Relaxed surfaces of Tb2Cu2In (P4/mbm)

Miller indices refer to the conventional cell with roughly a = 7.5 Å, c = 3.8 Å. A slab's termination, or an adsorbate's site, needn't be the most stable one. Unless it was free, the lattice is the bulk crystal's, which may come from another functional.

A (201) slab (12 Cu, 6 In and 12 Tb atoms), relaxed in RPBE:
30
Lattice="7.6495 0 0 0 10.8078 0 0 0 22.0733" pbc="T T F"
Cu 4.841 4.652 7.83
Cu 6.634 10.056 7.83
Tb 5.114 1.741 8.09
Tb 6.36 7.145 8.09
In 7.631 4.028 8.354
In 3.843 9.432 8.354
Tb 1.375 0.938 8.802
Cu 2.836 3.47 8.827
Tb 2.45 6.342 8.802
Cu 0.989 8.874 8.827
Cu 6.749 1.972 10.371
Cu 4.725 7.376 10.371
Tb 5.104 4.432 10.64
Tb 6.37 9.836 10.64
In 3.825 1.338 11.037
In 0 6.742 11.037
Tb 1.279 3.649 11.433
Tb 2.546 9.053 11.433
Cu 0.9 0.704 11.702
Cu 2.925 6.108 11.702
Cu 6.66 4.61 13.247
Cu 4.814 10.014 13.247
Tb 6.275 1.739 13.271
Tb 5.2 7.143 13.271
In 3.807 4.053 13.719
In 0.018 9.457 13.719
Tb 2.536 0.936 13.984
Tb 1.289 6.34 13.984
Cu 1.016 3.429 14.243
Cu 2.809 8.833 14.243

A (201) slab with H added as an adsorbate (12 Cu, 1 H, 6 In and 12 Tb atoms), relaxed in RPBE with the first 16 atoms held:
31
Lattice="7.6495 0 0 0 10.8078 0 0 0 22.0733" pbc="T T F"
Cu 4.841 4.652 6.58
Cu 6.634 10.056 6.58
Tb 5.114 1.741 6.84
Tb 6.36 7.145 6.84
In 7.631 4.028 7.104
In 3.843 9.432 7.104
Tb 1.375 0.938 7.552
Cu 2.836 3.47 7.577
Tb 2.45 6.342 7.552
Cu 0.989 8.874 7.577
Cu 6.749 1.972 9.121
Cu 4.725 7.376 9.121
Tb 5.104 4.432 9.39
Tb 6.37 9.836 9.39
In 3.825 1.338 9.787
In 0 6.742 9.787
Tb 1.286 3.638 10.184
Tb 2.56 9.053 10.17
Cu 0.901 0.693 10.445
Cu 2.918 6.12 10.445
Cu 6.661 4.622 11.985
Tb 5.186 7.178 11.998
Tb 6.262 1.77 12.06
Cu 4.867 10.059 12.2
In 3.8 4.103 12.444
In 0.035 9.447 12.431
Tb 2.574 0.93 12.74
Tb 1.282 6.332 12.721
Cu 1.03 3.426 12.983
Cu 2.771 8.816 12.963
H 4.732 0.642 13.244

A (201) slab with H added as an adsorbate (12 Cu, 1 H, 6 In and 12 Tb atoms), relaxed in RPBE with the first 16 atoms held:
31
Lattice="7.6495 0 0 0 10.8078 0 0 0 22.0733" pbc="T T F"
Cu 4.841 4.652 6.58
Cu 6.634 10.056 6.58
Tb 5.114 1.741 6.84
Tb 6.36 7.145 6.84
In 7.631 4.028 7.104
In 3.843 9.432 7.104
Tb 1.375 0.938 7.552
Cu 2.836 3.47 7.577
Tb 2.45 6.342 7.552
Cu 0.989 8.874 7.577
Cu 6.749 1.972 9.121
Cu 4.725 7.376 9.121
Tb 5.104 4.432 9.39
Tb 6.37 9.836 9.39
In 3.825 1.338 9.787
In 0 6.742 9.787
Tb 1.279 3.627 10.144
Tb 2.548 9.051 10.182
Cu 0.888 0.685 10.428
Cu 2.922 6.091 10.424
Tb 6.262 1.736 12.007
Tb 5.174 7.177 12.024
Cu 4.798 10.046 11.986
Cu 6.622 4.659 12.095
In 3.775 4.059 12.429
In 0.003 9.481 12.473
Tb 2.473 0.99 12.716
Tb 1.294 6.391 12.719
Cu 1.013 3.511 13.044
Cu 2.8 8.888 13.011
H 7.516 4.792 13.583

A (201) slab with CH3 added as an adsorbate (1 C, 12 Cu, 3 H, 6 In and 12 Tb atoms), relaxed in RPBE with the first 16 atoms held:
34
Lattice="7.6495 0 0 0 10.8078 0 0 0 22.0733" pbc="T T F"
Cu 4.841 4.652 6.58
Cu 6.634 10.056 6.58
Tb 5.114 1.741 6.84
Tb 6.36 7.145 6.84
In 7.631 4.028 7.104
In 3.843 9.432 7.104
Tb 1.375 0.938 7.552
Cu 2.836 3.47 7.577
Tb 2.45 6.342 7.552
Cu 0.989 8.874 7.577
Cu 6.749 1.972 9.121
Cu 4.725 7.376 9.121
Tb 5.104 4.432 9.39
Tb 6.37 9.836 9.39
In 3.825 1.338 9.787
In 0 6.742 9.787
Tb 1.289 3.65 10.176
Tb 2.546 9.039 10.17
Cu 0.9 0.69 10.432
Cu 2.933 6.098 10.441
Cu 6.704 4.58 11.942
Tb 5.185 7.094 12.014
Cu 4.813 9.989 12.007
Tb 6.347 1.705 12.11
In 3.792 3.978 12.428
In 0.013 9.317 12.385
Tb 1.308 6.237 12.711
Tb 2.451 0.927 12.767
Cu 2.786 8.807 12.96
Cu 0.953 3.312 13.083
C 0.514 1.81 14.528
H 7.151 1.363 14.63
H 1.16 0.994 14.935
H 0.547 2.589 15.312
